Relaxed point defects in Ta3Fe3Si5Al (Immm)

Each is one defect in a periodic cell, named by the atoms that it adds and removes. Nearby atoms may have rearranged, and its site needn't be the most stable one. Unless it was free, the lattice is the bulk crystal's, which may come from another functional.

One Ta vacancy (Al8Fe24Si40Ta23, net moment 0.3 μB), relaxed in r2SCAN:
95
Lattice="-2.5252 3.8632 8.0776 -7.5757 3.8632 -8.0776 -2.5252 -11.5897 8.0776" pbc="T T T"
Ta -7.573 3.86 -5.709
Fe -6.321 1.939 -4.063
Fe -8.826 1.939 -4.036
Si -7.574 -0.007 -3.525
Si -7.575 3.99 -3.026
Ta -5.052 0.005 -2.352
Si -5.056 2.662 -2.162
Ta -7.574 1.754 -1.576
Ta -7.577 -1.724 -1.549
Al -8.825 3.883 -0.071
Al -6.328 3.885 -0.079
Fe -10.079 -5.892 0.019
Al -8.821 -3.853 0.026
Al -6.332 -3.851 0.02
Fe -10.103 -1.843 0.013
Fe -5.049 -1.836 0.003
Si -8.791 0.007 -0.007
Si -6.36 0.008 -0.006
Si -3.743 0.004 0.001
Si -1.307 0.01 0.01
Fe -5.047 1.846 -0.01
Ta -7.575 -6.043 1.532
Ta -7.575 1.739 1.539
Ta -7.578 5.993 1.549
Ta -7.582 -1.707 1.57
Ta -2.522 -1.721 1.563
Ta -2.525 1.725 1.555
Si -10.093 2.654 2.143
Si -5.059 2.662 2.137
Si -10.112 5.06 2.143
Si -10.098 -5.069 2.184
Si -5.053 -5.071 2.153
Si -10.1 -2.675 2.167
Si -5.051 -2.645 2.151
Ta -10.099 -0.008 2.347
Ta -5.048 0.009 2.351
Si -7.607 -3.888 3.083
Si -2.533 -3.867 3.123
Si -7.573 3.851 3.116
Si -7.584 -7.721 3.519
Si -7.578 0.013 3.529
Si -2.515 0.014 3.536
Fe -8.822 -5.796 4.033
Fe -6.31 -5.787 4.013
Fe -3.789 -5.804 4.046
Fe -6.318 -1.918 4.037
Fe -3.786 -1.93 4.041
Fe -8.835 1.933 4.036
Fe -6.313 1.924 4.04
Fe -3.795 1.946 4.025
Fe -11.348 -1.963 4.069
Fe -8.852 -1.964 4.073
Fe -1.272 1.927 4.055
Si -5.041 -3.864 4.545
Si -5.059 3.864 4.543
Si -10.101 -4.043 4.846
Si -5.096 -7.713 4.951
Si -10.102 0.034 4.952
Si -4.999 0.016 4.965
Ta -2.523 -3.859 5.733
Ta -7.534 -3.832 5.703
Si -2.532 -8.922 5.946
Si -7.629 -6.466 5.918
Si -2.522 -6.513 5.933
Si -7.566 -1.193 5.942
Si -2.521 -1.202 5.926
Si -7.577 1.214 5.929
Si -2.475 1.261 5.928
Ta -5.049 -9.857 6.516
Ta -5.052 -5.587 6.518
Ta -10.101 -2.092 6.527
Ta -5.052 -2.134 6.52
Ta -5.051 2.147 6.521
Si -11.321 -3.921 8.001
Si -8.887 -3.924 7.987
Al -6.296 -7.728 8.07
Al -3.801 -7.731 8.089
Fe -7.558 -5.701 8.084
Si -6.266 -3.857 8.078
Si -3.833 -3.865 8.079
Fe -7.598 -2.03 8.083
Fe -2.528 -2.02 8.073
Al -6.299 -0.002 8.082
Al -3.806 -0.002 8.073
Fe -2.544 2.027 8.09
Ta -5.05 -5.588 9.647
Ta -5.053 -2.135 9.633
Si -7.566 -6.521 10.223
Ta -7.588 -3.857 10.409
Si -5.014 -7.746 11.189
Si -5.053 -3.855 11.608
Fe -8.84 -5.794 12.095
Fe -6.312 -5.781 12.119
Fe -3.791 -1.928 12.109
Ta -5.09 -7.696 13.796
